Relaxed structures: In0.4375Al0.5625P/MgS on Ge(110)

Each layer is strained to the substrate's lattice, and an alloy is one quasirandom cell.

A superlattice of the two layers (Al18In14Mg32P32S32), relaxed in r2SCAN:
128
Lattice="7.9903 0 0 0 11.3 0 0 0 31.8894" pbc="T T T"
P 2.108 4.278 0.928
P 5.994 9.842 0.919
P 1.996 9.893 0.895
In 4.015 0.037 1.088
In 7.971 0.041 1.101
P 5.879 4.208 1.069
Al 4.006 5.634 1.086
In 7.977 5.601 1.103
P 3.991 6.99 3.044
In 2.021 8.588 3.044
P 4.101 1.529 3.126
P 7.885 1.562 3.118
In 2.015 2.975 3.09
Al 5.973 2.969 3.081
P 0.003 7.084 3.14
In 5.968 8.577 3.095
P 5.991 4.35 5.034
Al 4.025 5.719 5.047
P 2.001 10.212 5.006
Al 4.021 0.172 5.056
Al 7.957 0.184 5.054
P 1.995 4.467 5.149
Al 7.958 5.723 5.054
P 5.981 10.102 5.15
P 3.994 1.647 6.902
P 7.989 1.671 6.912
P 7.881 7.181 6.899
In 2.019 8.565 6.946
Al 2.011 2.976 6.979
Al 5.978 2.968 6.976
P 4.109 7.093 6.99
Al 5.976 8.57 6.974
P 2.096 4.33 8.911
P 5.992 9.888 8.917
In 4.031 0.172 8.975
In 7.954 0.171 8.969
P 5.894 4.224 9.006
Al 4.028 5.704 8.953
In 7.959 5.716 8.974
P 1.998 10.003 9.005
Al 5.977 2.968 11.043
P 3.996 6.968 10.974
P 4.107 1.536 11.11
P 7.882 1.569 11.083
In 2.015 2.978 11.071
P 0.005 7.057 11.118
In 2.023 8.565 11.06
In 5.972 8.559 11.072
Al 4.027 0.195 13.046
Al 7.958 0.203 13.016
P 5.992 4.347 12.998
Al 4.028 5.728 12.991
Al 7.956 5.729 13.049
P 2.001 10.232 12.995
P 1.998 4.463 13.147
P 5.991 10.116 13.108
In 1.992 8.506 14.841
P 0.001 1.585 14.928
P 3.994 1.59 14.942
Al 1.998 2.888 14.914
Al 5.992 2.874 14.874
P 4.113 7.143 14.875
P 7.868 7.14 14.931
Al 5.993 8.555 14.894
Mg 4.008 5.596 16.848
S 1.998 4.14 16.882
S 5.991 4.115 16.853
Mg 7.977 5.587 16.882
S 5.989 9.797 16.862
Mg 3.998 11.288 16.879
Mg 7.985 11.288 16.872
S 1.997 9.875 17.012
S 4.003 1.312 18.931
S 7.981 1.312 18.927
Mg 1.998 2.696 18.89
Mg 5.991 2.709 18.888
S 0.001 6.944 18.911
S 3.993 6.939 18.895
Mg 5.992 8.344 18.865
Mg 1.998 8.355 18.922
S 1.998 4.127 20.869
S 5.992 4.132 20.872
Mg 0.001 5.532 20.897
Mg 3.994 5.537 20.896
S 1.998 9.772 20.906
S 5.992 9.764 20.856
Mg 3.997 11.177 20.9
Mg 7.988 11.178 20.9
S 3.997 1.303 22.878
S 7.988 1.302 22.884
Mg 1.998 2.709 22.864
Mg 5.992 2.714 22.87
S 3.996 6.944 22.894
S 7.989 6.949 22.879
Mg 1.999 8.354 22.889
Mg 5.992 8.357 22.86
S 5.992 9.775 24.848
S 1.999 4.125 24.853
S 5.992 4.121 24.868
Mg 3.997 5.534 24.897
Mg 7.989 5.529 24.866
S 1.999 9.779 24.867
Mg 3.997 11.186 24.867
Mg 7.989 11.186 24.876
Mg 1.998 2.7 26.838
S -0.001 6.956 26.844
Mg 1.999 8.357 26.848
Mg 5.993 8.359 26.838
S 0 1.289 26.876
S 3.997 1.296 26.858
Mg 5.994 2.703 26.862
S 3.997 6.948 26.902
S 1.999 4.144 28.798
S 5.993 4.142 28.835
Mg 0 5.528 28.824
S 2.004 9.76 28.838
S 5.989 9.763 28.83
Mg 3.996 11.171 28.845
Mg 3.997 5.525 28.898
Mg 0.001 11.172 28.877
S 4.001 1.364 30.778
S 7.984 1.397 30.805
Mg 2.012 2.78 30.819
S 7.988 6.962 30.802
Mg 2.01 8.354 30.838
Mg 5.989 8.356 30.825
Mg 5.976 2.797 30.875
S 4.009 6.882 30.982
